Relaxed crystal structures

SrGa12O19 (P63mc), relaxed in r2SCAN:
{"group": "P6_3mc", "cell": {"a": 5.797, "c": 22.816}, "sites": [["Sr", "2b", "1/3", "2/3", -0.0005], ["Ga", "2a", 0, 0, 0.0074], ["Ga", "2a", 0, 0, 0.251], ["Ga", "2b", "1/3", "2/3", 0.2781], ["Ga", "2b", "1/3", "2/3", 0.4409], ["Ga", "2b", "1/3", "2/3", 0.5609], ["Ga", "2b", "1/3", "2/3", 0.7237], ["Ga", "6c", 0.1678, 0.8322, 0.8605], ["Ga", "6c", 0.1688, 0.8312, 0.1418], ["O", "2a", 0, 0, 0.1003], ["O", "2a", 0, 0, 0.3996], ["O", "2b", "1/3", "2/3", 0.1956], ["O", "2b", "1/3", "2/3", 0.8061], ["O", "6c", 0.1552, 0.8448, 0.698], ["O", "6c", 0.1557, 0.8443, 0.3029], ["O", "6c", 0.1821, 0.8179, 0.5014], ["O", "6c", 0.4955, 0.5045, 0.1009], ["O", "6c", 0.4956, 0.5044, 0.9011]]}

Sr6Ga3O (Cmc21), relaxed in r2SCAN:
{"group": "Cmc2_1", "cell": {"a": 11.355, "b": 16.598, "c": 7.414}, "sites": [["Sr", "4a", 0, 0.0802, 0], ["Sr", "4a", 0, 0.2636, 0.2878], ["Sr", "8b", 0.1562, 0.2732, 0.8052], ["Sr", "8b", 0.1875, 0.4829, 0.2737], ["Ga", "4a", 0, 0.4081, 0.5649], ["Ga", "8b", 0.1125, 0.1085, 0.5048], ["O", "4a", 0, 0.2254, 0.9841]]}
